Relaxed point defects in CuTa2Zn2N5 (Cmc21)

Each is one defect in a periodic cell, named by the atoms that it adds and removes. Nearby atoms may have rearranged, and its site needn't be the most stable one. Unless it was free, the lattice is the bulk crystal's, which may come from another functional.

Cu in place of one N atom (Cu9N39Ta16Zn16, charge -1, atomic moments summing to 0.7 μB), loosely relaxed in r2SCAN:
80
Lattice="-8.2394 -2.834 -5.3711 8.2394 2.834 -5.3711 8.2394 -8.502 0" pbc="T T T"
N -0.026 -1.143 -8.861
N 6.631 -6.546 -8.768
N 1.755 -3.696 -8.798
N 3.311 -6.619 -8.691
Cu 9.306 -6.396 -8.704
N 5.048 -3.823 -8.676
N 3.257 -0.992 -8.717
Zn 3.204 0.969 -8.152
Ta 6.637 -4.694 -8.058
Ta -1.684 -1.896 -8.075
Ta 1.677 -1.859 -8.105
Zn 4.944 -7.581 -8.012
Zn 3.399 -4.759 -8.006
Cu 0.005 -4.597 -8.026
Zn 4.899 -1.923 -8.025
Ta 9.809 -4.166 -7.852
Cu 8.212 -8.19 -7.631
N 1.713 -7.592 -6.317
N -1.653 -7.661 -6.093
N 6.492 -4.816 -6.095
N -1.758 -2.026 -6.097
N 1.764 -1.986 -6.134
N 6.468 0.837 -6.132
N 3.247 0.977 -6.077
N 4.983 -7.556 -5.988
N -3.181 -4.734 -6.005
N 0.025 -4.74 -5.986
N 3.224 -4.717 -5.999
N 13.32 -4.7 -5.991
N -4.984 -1.914 -6.027
N 5.027 -1.892 -6.008
N 8.252 -1.861 -5.98
N 10.024 -4.604 -5.944
Ta 1.604 -9.487 -5.775
N 8.149 -7.579 -5.841
Ta 9.878 -6.563 -5.716
Cu 8.24 1.682 -5.532
Ta -1.574 -9.494 -5.369
Zn 3.288 -6.636 -5.353
Zn 13.099 -6.582 -5.36
Cu 8.173 -3.897 -5.373
Zn -4.837 -3.771 -5.354
Ta -1.619 -3.843 -5.373
Ta 1.657 -3.812 -5.404
Cu -0.013 -1.148 -5.403
Ta 6.591 -0.985 -5.4
Ta 9.916 -0.975 -5.392
Zn 3.375 -0.89 -5.375
Zn 4.847 -9.437 -5.333
Zn -3.297 -6.608 -5.314
Ta 6.528 -6.644 -5.342
Zn 4.863 -3.763 -5.325
Zn 11.736 -3.702 -5.304
Cu 0.159 -6.863 -5.202
N 9.965 -6.527 -3.687
N 6.529 -6.501 -3.383
N -1.73 -3.662 -3.407
N 1.776 -3.624 -3.443
N -0.019 -0.942 -3.354
N 3.22 -0.929 -3.352
N 6.504 -0.884 -3.434
N 4.97 -9.454 -3.316
N 3.245 -6.599 -3.344
N 13.252 -6.644 -3.341
N -0.128 -6.385 -3.281
N 5.05 -3.765 -3.308
N 8.233 -3.748 -3.322
Ta 9.918 -4.703 -2.905
Cu 8.447 -7.42 -2.679
Zn 3.424 -4.696 -2.655
Ta 6.623 -4.67 -2.692
Cu 0.069 -4.458 -2.66
Zn 4.857 -1.885 -2.65
Ta -1.675 -1.823 -2.719
Ta 1.641 -1.803 -2.718
Zn 3.294 0.983 -2.739
Zn 4.848 -7.565 -2.637
N 1.778 -1.991 -0.754
N 8.19 -7.665 -0.716
N 3.27 -4.666 -0.63

Cu in place of one N atom (Cu9N39Ta16Zn16, charge -3, atomic moments summing to 0.7 μB), loosely relaxed in r2SCAN:
80
Lattice="-8.2394 -2.834 -5.3711 8.2394 2.834 -5.3711 8.2394 -8.502 0" pbc="T T T"
N 6.373 -6.428 -8.926
N 3.277 -6.638 -8.682
N 1.83 -3.817 -8.697
N 5.067 -3.772 -8.665
N 3.146 -0.988 -8.7
Cu 8.245 -6.859 -8.595
N -0.019 -0.605 -8.345
Cu -0.021 -4.526 -8.153
Ta -1.584 -1.881 -8.177
Ta 1.534 -1.879 -8.176
Zn 4.939 -7.602 -8.023
Zn 3.455 -4.764 -7.982
Ta 6.644 -4.669 -8.028
Ta 9.855 -4.67 -8.04
Zn 4.824 -1.903 -7.986
Zn 3.312 0.915 -8.041
Cu 8.216 -8.125 -6.672
N -1.72 -2.08 -6.177
N 1.684 -2.106 -6.172
N -1.754 -7.611 -6.135
N 1.793 -7.601 -6.143
N 6.426 -4.756 -6.07
N 10.048 -4.757 -6.083
N -5.005 -1.902 -6.054
N 6.41 0.802 -6.121
N 5.162 -7.575 -6.017
N -0.027 -4.783 -6.03
N 3.236 -4.751 -5.977
N 13.274 -4.759 -6.048
N -3.273 -4.741 -5.977
N 8.2 -1.968 -5.959
N 11.41 -1.859 -5.963
N 4.981 -1.834 -5.974
N 3.063 0.942 -6.039
Ta 1.64 -9.464 -5.504
Zn 4.92 -9.464 -5.392
Cu 0.021 -6.769 -5.384
Ta 6.729 -6.585 -5.37
Ta 9.735 -6.586 -5.381
Zn 13.005 -6.63 -5.384
Cu 8.238 -4.011 -5.432
Ta -1.667 -3.873 -5.413
Ta 1.621 -3.902 -5.396
Zn 3.27 -0.934 -5.377
Zn -3.406 -6.618 -5.298
Zn 3.483 -6.633 -5.331
Zn -4.922 -3.772 -5.348
Zn 4.825 -3.72 -5.31
Zn 11.675 -3.749 -5.328
Ta 6.604 -1.009 -5.28
Ta 9.796 -1.013 -5.272
Cu 0.126 -1.364 -5.115
Cu 8.201 1.149 -5.031
N 1.875 -9.266 -3.558
N 4.994 -9.483 -3.353
N 13.293 -6.66 -3.367
N 6.444 -6.468 -3.418
N 10.035 -6.466 -3.431
N -1.777 -3.708 -3.446
N 1.721 -3.725 -3.43
N 3.204 -6.631 -3.324
N 0.009 -6.54 -3.307
N 4.97 -3.8 -3.293
N 8.244 -3.753 -3.332
N 3.14 -0.958 -3.34
N 6.366 -0.982 -3.331
N -0.058 -0.958 -3.211
Cu 8.241 -7.353 -2.946
Zn 4.847 -7.596 -2.682
Ta 6.584 -4.64 -2.719
Ta 9.908 -4.64 -2.727
Ta -1.704 -1.891 -2.687
Ta 1.605 -1.895 -2.698
Zn 3.391 0.918 -2.688
Zn 3.333 -4.766 -2.601
Cu -0.038 -4.555 -2.638
Zn 4.754 -1.93 -2.611
N 8.256 -7.417 -0.897
N 1.735 -2.038 -0.76
Ta 6.625 -6.647 -0.129

Cu in place of one Ta atom (Cu9N40Ta15Zn16, charge -4), loosely relaxed in r2SCAN:
80
Lattice="-8.2394 -2.834 -5.3711 8.2394 2.834 -5.3711 8.2394 -8.502 0" pbc="T T T"
N 9.961 -6.533 -8.889
N 6.513 -6.501 -8.849
N 1.746 -3.669 -8.792
N 5.055 -9.45 -8.69
N 3.261 -6.633 -8.71
N 5.029 -3.77 -8.696
N 0.016 -0.953 -8.695
N 3.218 -0.955 -8.707
Ta 6.619 -4.677 -8.095
Ta 9.889 -4.687 -8.088
Cu 0.002 -4.593 -8.101
Ta -1.63 -1.842 -8.081
Ta 1.656 -1.835 -8.065
Zn 4.896 -7.563 -8.019
Zn 3.394 -4.766 -8.045
Zn 4.859 -1.889 -8.012
Cu 8.233 -7.37 -7.95
Zn 3.274 0.979 -7.909
N 6.509 -4.795 -6.152
N 9.982 -4.704 -6.224
N -1.719 -7.648 -6.137
N 1.739 -7.621 -6.09
N -1.731 -2.029 -6.117
N 1.749 -2.025 -6.106
N 6.516 0.837 -6.136
N 8.144 -7.678 -6.008
N 5.042 -7.555 -6.011
N -3.207 -4.737 -6.018
N 0.01 -4.729 -6.031
N 3.228 -4.715 -6.024
N 13.272 -4.711 -6.019
N -4.983 -1.905 -6.02
N 5.028 -1.894 -6.004
N 8.236 -1.869 -6.006
N 11.463 -1.867 -5.998
N 3.166 0.98 -5.988
Ta 1.663 -9.493 -5.466
Ta -1.637 -9.497 -5.425
Cu 0.002 -6.753 -5.374
Ta 6.68 -6.671 -5.419
Cu 8.283 -4.008 -5.426
Ta -1.632 -3.842 -5.403
Ta 1.655 -3.84 -5.395
Zn 4.897 -3.785 -5.354
Zn 11.539 -3.847 -5.369
Cu 0.038 -1.079 -5.375
Ta 6.587 -0.979 -5.402
Ta 9.883 -0.994 -5.389
Cu 8.224 1.703 -5.36
Zn 4.877 -9.425 -5.348
Zn -3.354 -6.621 -5.338
Zn 3.399 -6.618 -5.347
Cu 9.721 -6.594 -5.312
Zn 12.928 -6.58 -5.34
Zn -4.855 -3.762 -5.346
Zn 3.349 -0.802 -5.345
N 6.554 -6.54 -3.415
N -1.736 -3.687 -3.442
N 1.75 -3.687 -3.428
N 6.494 -0.842 -3.43
N 5.026 -9.463 -3.335
N -0.017 -6.573 -3.335
N 3.25 -6.61 -3.347
N 5.023 -3.797 -3.333
N 8.208 -3.766 -3.34
N 0.003 -0.95 -3.305
N 3.224 -0.962 -3.299
N 9.946 -6.492 -3.239
Zn 4.88 -7.573 -2.671
Ta 6.613 -4.705 -2.737
Ta 9.884 -4.696 -2.724
Cu 0.007 -4.577 -2.687
Ta 1.647 -1.85 -2.718
Zn 4.869 -1.915 -2.67
Ta -1.65 -1.847 -2.72
Zn 3.319 0.978 -2.732
Cu 8.266 -7.395 -2.6
Zn 3.388 -4.766 -2.641
N 1.743 -2.003 -0.75
N 8.235 -7.632 -0.562

Zn in place of one N atom (Cu8N39Ta16Zn17, charge +1), loosely relaxed in r2SCAN:
80
Lattice="-8.2394 -2.834 -5.3711 8.2394 2.834 -5.3711 8.2394 -8.502 0" pbc="T T T"
N 6.547 -6.547 -8.812
N 1.76 -3.695 -8.811
N 5.04 -9.473 -8.717
Zn 9.647 -6.092 -8.73
N 5.045 -3.819 -8.703
N -0.001 -0.983 -8.734
N 3.232 -0.966 -8.728
N 3.323 -6.586 -8.637
Ta 6.617 -4.708 -8.091
Ta -1.641 -1.899 -8.115
Ta 1.653 -1.858 -8.11
Zn 4.884 -1.933 -8.055
Zn 4.9 -7.609 -7.971
Zn 3.398 -4.73 -7.972
Cu 0.017 -4.554 -8.034
Zn 3.517 0.835 -8.017
Cu 7.905 -7.675 -7.898
Ta 9.79 -3.832 -7.512
N 1.709 -7.62 -6.332
N 1.741 -1.983 -6.152
N -1.684 -7.687 -6.108
N 6.469 -4.843 -6.13
N -1.724 -2.022 -6.148
N 8.299 -1.965 -6.071
N 6.512 0.793 -6.141
N 3.228 0.985 -6.065
N 4.989 -7.559 -5.958
N 8.208 -7.571 -5.954
N -3.192 -4.763 -6.023
N 0.014 -4.767 -5.997
N 3.216 -4.745 -5.965
N 13.298 -4.737 -6.013
N -4.963 -1.937 -6.039
N 5.029 -1.891 -6.036
Ta 1.619 -9.524 -5.879
N 9.973 -4.624 -5.682
Ta 9.878 -6.574 -5.529
Ta -1.6 -9.526 -5.409
Ta 6.564 -6.661 -5.36
Zn -3.325 -6.642 -5.352
Zn 13.131 -6.616 -5.36
Zn -4.843 -3.798 -5.369
Ta -1.631 -3.847 -5.418
Ta 1.644 -3.817 -5.423
Cu -0.018 -1.104 -5.386
Ta 6.627 -1.042 -5.444
Ta 9.906 -1.002 -5.4
Zn 3.369 -0.913 -5.379
Cu 8.254 1.66 -5.41
Zn 4.872 -9.456 -5.348
Cu 0.082 -6.818 -5.298
Zn 3.274 -6.665 -5.311
Zn 4.861 -3.767 -5.349
Cu 8.016 -3.934 -5.241
Zn 11.784 -3.738 -5.226
N 9.972 -6.568 -3.544
N 1.755 -3.66 -3.455
N 6.522 -0.885 -3.484
N 6.515 -6.527 -3.399
N -1.747 -3.663 -3.446
N 3.238 -0.96 -3.364
N 0.019 -0.942 -3.351
N 5.032 -9.439 -3.329
N 3.113 -6.667 -3.251
N -0.038 -6.525 -3.296
N 5.055 -3.774 -3.336
N 8.215 -3.712 -3.268
Ta 9.919 -4.665 -2.926
Cu -0.013 -4.486 -2.781
Zn 4.81 -7.565 -2.65
Cu 8.317 -7.433 -2.695
Zn 3.444 -4.667 -2.718
Ta 6.614 -4.688 -2.704
Zn 4.887 -1.892 -2.67
Ta -1.621 -1.833 -2.729
Ta 1.663 -1.831 -2.729
Zn 3.381 0.928 -2.737
N 1.762 -2.023 -0.761
N 8.192 -7.707 -0.682
N 3.216 -4.757 -0.684

Zn in place of one N atom (Cu8N39Ta16Zn17, charge +3), loosely relaxed in r2SCAN:
80
Lattice="-8.2394 -2.834 -5.3711 8.2394 2.834 -5.3711 8.2394 -8.502 0" pbc="T T T"
N 9.912 -6.484 -8.868
N 6.551 -6.495 -8.812
N 1.729 -3.683 -8.777
N 3.24 -6.613 -8.72
N 5.029 -3.803 -8.689
N -0.006 -0.953 -8.676
N 3.218 -0.943 -8.655
N 5.036 -9.423 -8.569
Cu 8.243 -7.426 -8.051
Ta 6.621 -4.665 -8.082
Ta 9.891 -4.669 -8.101
Cu -0.017 -4.589 -8.07
Ta 1.633 -1.866 -8.067
Zn 4.878 -1.941 -8.074
Zn 4.893 -7.482 -7.985
Zn 3.369 -4.74 -8.022
Ta -1.615 -1.863 -8.021
Zn 4.132 0.37 -6.349
N -1.706 -7.599 -6.15
N 1.742 -7.643 -6.209
N 10.034 -4.95 -6.125
N 6.543 -4.809 -6.107
N 1.675 -2.07 -6.099
N -1.685 -2.005 -6.064
N 6.338 0.827 -6.13
N 8.336 -7.551 -6.009
N 5.069 -7.51 -5.984
N -0.044 -4.775 -6.021
N -3.237 -4.725 -5.96
N 3.209 -4.732 -6.01
N 13.287 -4.625 -6.039
N -5.022 -1.888 -5.965
N 8.202 -1.917 -6.002
N 11.439 -1.871 -6.02
N 4.936 -1.805 -6.009
Ta 1.611 -9.456 -5.48
Ta 9.999 -6.759 -5.467
Ta -1.602 -9.407 -5.418
Zn 4.924 -9.408 -5.437
Cu 0.031 -6.767 -5.371
Ta 6.659 -6.642 -5.398
Ta -1.652 -3.853 -5.367
Ta 1.6 -3.916 -5.38
Cu 8.304 -3.939 -5.417
Zn -4.913 -3.821 -5.377
Zn 4.875 -3.83 -5.361
Zn 11.609 -3.745 -5.354
Cu 0.032 -1.03 -5.353
Ta 6.589 -1.009 -5.37
Ta 9.858 -1.031 -5.367
Cu 8.162 1.777 -5.36
Zn -3.374 -6.626 -5.338
Zn 3.373 -6.615 -5.348
Zn 13.431 -6.282 -5.09
Zn 3.234 -1.447 -5.048
N 10.003 -6.558 -3.553
N 5.047 -9.402 -3.365
N 6.556 -6.485 -3.439
N 5.029 -3.763 -3.354
N 8.276 -3.757 -3.366
N -1.743 -3.665 -3.397
N 1.717 -3.68 -3.418
N 6.496 -0.837 -3.429
N 0.019 -6.578 -3.316
N 3.221 -6.612 -3.326
Zn -4.896 -1.836 -3.266
N 0.013 -0.925 -3.298
N 3.21 -0.975 -3.179
Ta 9.905 -4.697 -2.801
Zn 4.902 -7.514 -2.685
Cu 8.294 -7.39 -2.695
Zn 3.379 -4.718 -2.664
Cu -0.006 -4.563 -2.676
Ta 6.622 -4.64 -2.746
Ta -1.635 -1.822 -2.747
Ta 1.599 -1.88 -2.634
Zn 4.909 -1.924 -2.586
Zn 3.377 0.93 -2.641
N 8.225 -7.572 -0.662
N 1.646 -2.011 -0.669

Zn in place of one N atom (Cu8N39Ta16Zn17, charge -1), loosely relaxed in r2SCAN:
80
Lattice="-8.2394 -2.834 -5.3711 8.2394 2.834 -5.3711 8.2394 -8.502 0" pbc="T T T"
N 6.621 -6.583 -8.797
N 1.748 -3.683 -8.777
N -0.034 -1.06 -8.751
N 5.018 -9.471 -8.692
N 3.307 -6.617 -8.72
Zn 9.637 -6.403 -8.671
N 5.053 -3.857 -8.679
N 3.283 -1.046 -8.717
Ta 6.643 -4.72 -8.083
Ta -1.676 -1.885 -8.057
Ta 1.661 -1.842 -8.097
Zn 4.906 -7.588 -8
Zn 3.389 -4.766 -8.007
Cu 0 -4.58 -8.046
Zn 4.917 -1.965 -8.019
Zn 3.342 0.825 -8.013
Cu 7.924 -7.798 -7.775
Ta 9.789 -4.008 -7.814
N 1.715 -7.585 -6.376
N -1.667 -7.66 -6.11
N 6.5 -4.839 -6.117
N -1.741 -2.019 -6.083
N 1.751 -1.972 -6.134
N -4.972 -1.911 -6.059
N 6.502 0.827 -6.116
N 4.983 -7.561 -5.98
N -3.181 -4.731 -5.998
N 0.024 -4.734 -5.999
N 3.22 -4.719 -6
N 13.307 -4.711 -6.022
N 5.044 -1.912 -6.003
N 8.261 -1.872 -5.975
N 3.312 0.947 -5.981
Ta 1.618 -9.474 -5.859
N 10 -4.644 -5.948
N 8.162 -7.633 -5.831
Ta 9.9 -6.614 -5.766
Ta -1.594 -9.5 -5.402
Ta 6.551 -6.666 -5.352
Zn 3.276 -6.644 -5.37
Cu 8.146 -3.908 -5.362
Zn -4.84 -3.756 -5.352
Ta -1.617 -3.839 -5.368
Ta 1.654 -3.804 -5.411
Ta 6.601 -0.995 -5.387
Ta 9.915 -0.976 -5.372
Cu 8.261 1.7 -5.422
Zn 4.84 -9.444 -5.323
Cu 0.1 -6.775 -5.312
Zn -3.301 -6.606 -5.317
Zn 13.143 -6.577 -5.329
Zn 4.875 -3.787 -5.335
Zn 11.726 -3.719 -5.329
Cu -0.009 -1.144 -5.341
Zn 3.392 -0.932 -5.346
N 9.936 -6.551 -3.699
N 3.218 -6.625 -3.361
N 6.527 -6.517 -3.387
N -1.73 -3.672 -3.399
N 1.765 -3.622 -3.449
N 6.498 -0.874 -3.424
N 4.977 -9.479 -3.304
N -0.153 -6.396 -3.333
N 5.04 -3.776 -3.314
N 8.216 -3.737 -3.336
N -0.015 -0.931 -3.306
N 3.224 -0.946 -3.331
Ta 9.907 -4.709 -2.967
Zn 3.289 0.981 -2.778
Zn 4.828 -7.585 -2.664
Cu 8.38 -7.402 -2.674
Zn 3.416 -4.685 -2.654
Ta 6.618 -4.679 -2.705
Cu 0.042 -4.47 -2.674
Ta -1.661 -1.836 -2.702
Ta 1.642 -1.811 -2.703
Zn 4.866 -1.892 -2.642
N 8.19 -7.669 -0.677
N 1.766 -1.998 -0.735
N 3.267 -4.668 -0.622

Zn in place of one N atom (Cu8N39Ta16Zn17, charge -3), loosely relaxed in r2SCAN:
80
Lattice="-8.2394 -2.834 -5.3711 8.2394 2.834 -5.3711 8.2394 -8.502 0" pbc="T T T"
N 6.389 -6.457 -8.926
N 0.004 -1.042 -8.939
N 3.232 -6.566 -8.662
N 1.743 -3.563 -8.717
N 5.075 -9.406 -8.622
Cu 8.24 -7.032 -8.582
N 5.03 -3.765 -8.646
N 3.187 -0.924 -8.622
Ta 6.615 -4.686 -8.066
Ta 9.847 -4.694 -8.065
Cu 0.001 -4.496 -8.094
Zn 4.9 -7.517 -7.974
Zn 3.353 -4.678 -7.985
Zn 3.336 0.967 -7.962
Zn 4.819 -1.903 -7.932
Ta -1.563 -1.71 -7.949
Ta 1.567 -1.701 -7.945
Zn 8.26 -8.032 -6.421
N -1.757 -7.63 -6.133
N 1.734 -7.635 -6.13
N 6.467 -4.753 -6.119
N 10.016 -4.746 -6.119
N 6.511 0.848 -6.119
N 4.937 -7.571 -5.955
N -3.268 -4.763 -5.96
N -0.015 -4.817 -6.028
N 3.231 -4.739 -5.979
N 13.269 -4.722 -6.029
N -1.865 -2.178 -6.001
N 1.849 -2.158 -5.99
N -5.028 -1.93 -6.002
N 5.039 -1.862 -5.919
N 8.235 -1.85 -5.944
N 11.431 -1.871 -5.926
N 3.336 0.967 -5.941
Cu 8.245 1.897 -5.561
Ta 1.603 -9.508 -5.504
Cu -0.01 -6.797 -5.421
Ta 6.486 -6.6 -5.384
Ta 10.016 -6.584 -5.371
Cu 8.242 -3.944 -5.429
Cu -0.022 -1.633 -5.424
Zn 4.847 -9.46 -5.309
Zn -3.376 -6.629 -5.283
Zn 3.34 -6.603 -5.283
Zn 13.174 -6.561 -5.268
Ta -1.647 -3.958 -5.298
Ta 1.616 -3.942 -5.304
Zn -4.883 -3.779 -5.276
Zn 4.845 -3.762 -5.303
Zn 11.649 -3.772 -5.304
Zn 3.349 -0.921 -5.295
Ta 6.597 -0.943 -5.311
Ta 9.872 -0.949 -5.308
N 1.857 -9.299 -3.553
N 6.451 -6.472 -3.399
N 10.047 -6.467 -3.384
N -0.001 -1.025 -3.379
N 5.024 -9.468 -3.296
N -0.007 -6.575 -3.326
N 3.188 -6.605 -3.275
N 8.24 -3.751 -3.348
N -1.779 -3.745 -3.328
N 1.765 -3.733 -3.335
N 5.005 -3.742 -3.28
N 3.212 -0.935 -3.279
N 6.487 -0.734 -3.347
Cu 8.253 -7.454 -3.134
Zn 4.851 -7.576 -2.663
Cu -0.004 -4.56 -2.671
Ta 6.594 -4.644 -2.718
Ta 9.892 -4.638 -2.714
Ta -1.647 -1.881 -2.71
Ta 1.647 -1.87 -2.704
Zn 3.388 -4.743 -2.572
Zn 4.883 -1.848 -2.6
Zn 3.416 0.951 -2.63
N 8.24 -7.511 -0.969
N 1.741 -1.994 -0.746
Ta 6.644 -6.663 -0.136

Zn in place of one N atom (Cu8N39Ta16Zn17, charge +2, atomic moments summing to 0.7 μB), loosely relaxed in r2SCAN:
80
Lattice="-8.2394 -2.834 -5.3711 8.2394 2.834 -5.3711 8.2394 -8.502 0" pbc="T T T"
N 6.557 -6.544 -8.788
N 1.77 -3.695 -8.806
N 5.046 -9.463 -8.709
N 5.057 -3.828 -8.723
N 0.012 -0.96 -8.723
N 3.216 -0.959 -8.715
N 3.304 -6.59 -8.647
Ta 6.645 -4.703 -8.092
Cu 0.022 -4.545 -8.072
Ta -1.629 -1.883 -8.12
Ta 1.65 -1.853 -8.091
Zn 4.862 -1.939 -8.067
Zn 4.912 -7.594 -7.973
Cu 8.082 -7.576 -7.956
Zn 3.415 -4.73 -7.978
Zn 3.433 0.868 -8.01
Ta 9.833 -3.531 -7.408
N 1.71 -7.617 -6.234
N -1.733 -2.032 -6.156
N -1.71 -7.702 -6.102
N 6.499 -4.854 -6.136
N 1.735 -2.004 -6.127
N 8.325 -1.99 -6.129
N 11.32 -2.039 -6.148
N 6.516 0.777 -6.149
N 4.999 -7.563 -5.961
N 8.236 -7.574 -5.968
N -3.226 -4.796 -6.033
N -0.006 -4.764 -6.017
N 13.293 -4.753 -6.004
N 3.218 -4.747 -5.97
N -4.968 -1.952 -6.028
N 5.043 -1.897 -6.049
N 3.224 0.96 -6.03
N 9.94 -4.754 -5.865
Ta 1.626 -9.541 -5.837
Ta 6.638 -1.055 -5.457
Ta -1.614 -9.54 -5.388
Zn -3.354 -6.676 -5.37
Ta 6.579 -6.674 -5.37
Ta 9.887 -6.646 -5.407
Zn 13.135 -6.638 -5.353
Ta -1.662 -3.86 -5.438
Zn -4.857 -3.813 -5.354
Ta 1.633 -3.84 -5.422
Zn 4.884 -3.78 -5.39
Cu -0.019 -1.114 -5.39
Ta 9.882 -0.99 -5.387
Zn 3.38 -0.948 -5.382
Cu 8.247 1.656 -5.399
Zn 4.872 -9.457 -5.345
Cu 0.004 -6.791 -5.309
Zn 3.309 -6.655 -5.292
Cu 8.067 -3.953 -5.228
Zn 11.744 -3.831 -5.219
N -1.802 -3.653 -3.472
N 6.524 -0.872 -3.5
Zn 1.522 -8.67 -3.379
N 6.495 -6.523 -3.408
N 9.975 -6.537 -3.421
N 1.744 -3.719 -3.438
N 5.109 -3.741 -3.373
N 3.222 -0.975 -3.363
N 4.992 -9.436 -3.319
N 0.061 -6.593 -3.266
N 8.235 -3.722 -3.267
N 0.002 -0.946 -3.346
N 3.086 -6.651 -3.235
Cu -0.095 -4.435 -2.86
Zn 3.524 -4.629 -2.801
Ta 9.92 -4.646 -2.814
Cu 8.274 -7.426 -2.699
Ta 6.627 -4.691 -2.699
Ta 1.646 -1.852 -2.745
Zn 4.897 -1.871 -2.68
Ta -1.656 -1.828 -2.737
Zn 3.419 0.902 -2.717
Zn 4.793 -7.565 -2.641
N 1.751 -2.033 -0.78
N 8.192 -7.703 -0.658

Zn in place of one N atom (Cu8N39Ta16Zn17, charge -2, atomic moments summing to 0.6 μB), loosely relaxed in r2SCAN:
80
Lattice="-8.2394 -2.834 -5.3711 8.2394 2.834 -5.3711 8.2394 -8.502 0" pbc="T T T"
N 6.535 -6.604 -8.8
N 1.755 -3.658 -8.763
N -0.046 -1.07 -8.752
N 5 -9.473 -8.691
N 3.277 -6.612 -8.734
Zn 9.644 -6.483 -8.663
N 5.072 -3.855 -8.667
N 3.3 -1.027 -8.703
Ta 6.669 -4.742 -8.085
Ta 1.667 -1.811 -8.092
Zn 4.869 -7.588 -7.998
Zn 3.399 -4.765 -8.016
Cu 0.006 -4.579 -8.048
Zn 4.927 -1.966 -8.009
Ta -1.688 -1.87 -8.044
Zn 3.386 0.872 -8.017
Ta 9.807 -4.137 -7.885
Cu 7.91 -7.792 -7.778
N 1.704 -7.599 -6.375
N -1.666 -7.663 -6.106
N 6.512 -4.844 -6.118
N -1.748 -2.019 -6.071
N 1.752 -1.967 -6.13
N -4.989 -1.925 -6.08
N 6.498 0.833 -6.101
N 4.952 -7.57 -5.977
N -3.174 -4.73 -5.987
N 0.029 -4.731 -6.002
N 3.222 -4.708 -6.01
N 13.301 -4.711 -6.035
N 9.994 -4.644 -5.985
N 5.05 -1.913 -5.994
N 8.266 -1.846 -5.972
N 3.311 0.929 -5.976
Ta 9.885 -6.622 -5.853
Ta 1.607 -9.479 -5.799
N 8.137 -7.651 -5.808
Ta -1.6 -9.51 -5.397
Ta 6.533 -6.678 -5.359
Zn 3.26 -6.637 -5.364
Cu 8.173 -3.887 -5.392
Ta -1.609 -3.838 -5.358
Ta 1.657 -3.8 -5.411
Ta 6.604 -0.988 -5.374
Ta 9.919 -0.969 -5.358
Cu 8.263 1.71 -5.427
Zn 4.811 -9.451 -5.324
Cu 0.113 -6.783 -5.294
Zn -3.289 -6.61 -5.305
Zn 13.129 -6.573 -5.327
Zn 4.884 -3.792 -5.333
Zn -4.834 -3.748 -5.338
Zn 11.709 -3.725 -5.346
Cu -0.01 -1.154 -5.333
Zn 3.399 -0.935 -5.336
N 9.924 -6.547 -3.729
N 3.253 -6.551 -3.364
N 6.527 -6.512 -3.395
N -1.723 -3.669 -3.392
N 1.776 -3.623 -3.448
N 6.5 -0.863 -3.413
N 5.026 -9.462 -3.313
N -0.145 -6.382 -3.326
N 5.047 -3.766 -3.312
N 8.209 -3.738 -3.344
N 3.231 -0.953 -3.324
N 0.007 -0.933 -3.301
Ta 9.89 -4.725 -2.967
Zn 3.259 0.987 -2.786
Zn 4.823 -7.57 -2.678
Cu 8.4 -7.391 -2.678
Ta 6.616 -4.683 -2.703
Cu 0.056 -4.47 -2.674
Ta -1.636 -1.834 -2.691
Ta 1.653 -1.818 -2.694
Zn 3.414 -4.681 -2.643
Zn 4.874 -1.89 -2.633
N 8.177 -7.673 -0.701
N 1.773 -1.992 -0.723
N 3.27 -4.658 -0.612

Zn in place of one N atom (Cu8N39Ta16Zn17, charge -4, atomic moments summing to 0.6 μB), loosely relaxed in r2SCAN:
80
Lattice="-8.2394 -2.834 -5.3711 8.2394 2.834 -5.3711 8.2394 -8.502 0" pbc="T T T"
N 6.39 -6.436 -8.892
N -0.011 -1.113 -8.935
N 3.241 -6.578 -8.664
N 1.735 -3.592 -8.75
N 5.055 -9.421 -8.634
N 5.017 -3.774 -8.649
N 3.18 -0.926 -8.648
Cu 8.253 -6.892 -8.512
Cu -0.001 -4.534 -8.069
Zn 4.912 -7.535 -7.965
Zn 3.342 -4.69 -7.982
Ta 6.618 -4.653 -8.041
Ta 9.861 -4.654 -8.043
Ta -1.59 -1.747 -7.954
Ta 1.573 -1.729 -7.955
Zn 3.339 0.951 -7.961
Zn 4.787 -1.915 -7.935
Zn 8.267 -8.174 -6.488
N -1.758 -7.63 -6.134
N 1.758 -7.629 -6.134
N 6.441 -4.725 -6.1
N 10.049 -4.717 -6.103
N 6.506 0.85 -6.145
N 4.977 -7.55 -5.954
N -0.021 -4.871 -6.007
N -3.262 -4.74 -5.969
N 3.213 -4.728 -5.98
N 13.29 -4.722 -6.023
N -1.867 -2.19 -6.003
N 1.844 -2.181 -6.002
N -5.029 -1.911 -6.01
N 3.299 0.987 -5.95
N 5.016 -1.854 -5.927
N 8.229 -1.856 -5.947
N 11.448 -1.863 -5.93
Ta -1.589 -9.483 -5.471
Ta 1.616 -9.486 -5.473
Cu 8.244 -3.957 -5.454
Cu 8.234 1.913 -5.542
Cu 0.002 -6.839 -5.4
Ta 6.584 -6.605 -5.419
Ta 9.921 -6.59 -5.416
Cu -0.017 -1.737 -5.372
Zn 4.86 -9.444 -5.328
Zn -3.371 -6.605 -5.283
Zn 3.379 -6.588 -5.289
Zn 13.156 -6.57 -5.282
Ta -1.623 -3.965 -5.264
Ta 1.582 -3.957 -5.267
Zn -4.897 -3.774 -5.306
Zn 4.821 -3.75 -5.299
Zn 11.671 -3.76 -5.301
Zn 3.323 -0.905 -5.318
Ta 6.584 -0.942 -5.333
Ta 9.876 -0.946 -5.334
N 1.875 -9.267 -3.525
N 6.448 -6.465 -3.435
N 10.053 -6.461 -3.432
N 6.482 -0.766 -3.374
N 5.027 -9.47 -3.309
N 3.22 -6.607 -3.279
N 0 -6.549 -3.315
N -1.812 -3.779 -3.301
N 1.789 -3.769 -3.304
N 5.019 -3.743 -3.282
N 8.25 -3.749 -3.345
N -0.014 -0.916 -3.317
N 3.194 -0.942 -3.297
Cu 8.255 -7.373 -3.046
Zn 4.874 -7.583 -2.663
Ta 6.606 -4.652 -2.724
Ta 9.9 -4.649 -2.723
Cu -0.009 -4.527 -2.677
Ta -1.639 -1.882 -2.744
Ta 1.617 -1.871 -2.748
Zn 3.416 -4.749 -2.568
Zn 4.871 -1.851 -2.604
Zn 3.392 0.945 -2.648
N 8.25 -7.489 -0.925
N 1.725 -1.989 -0.781
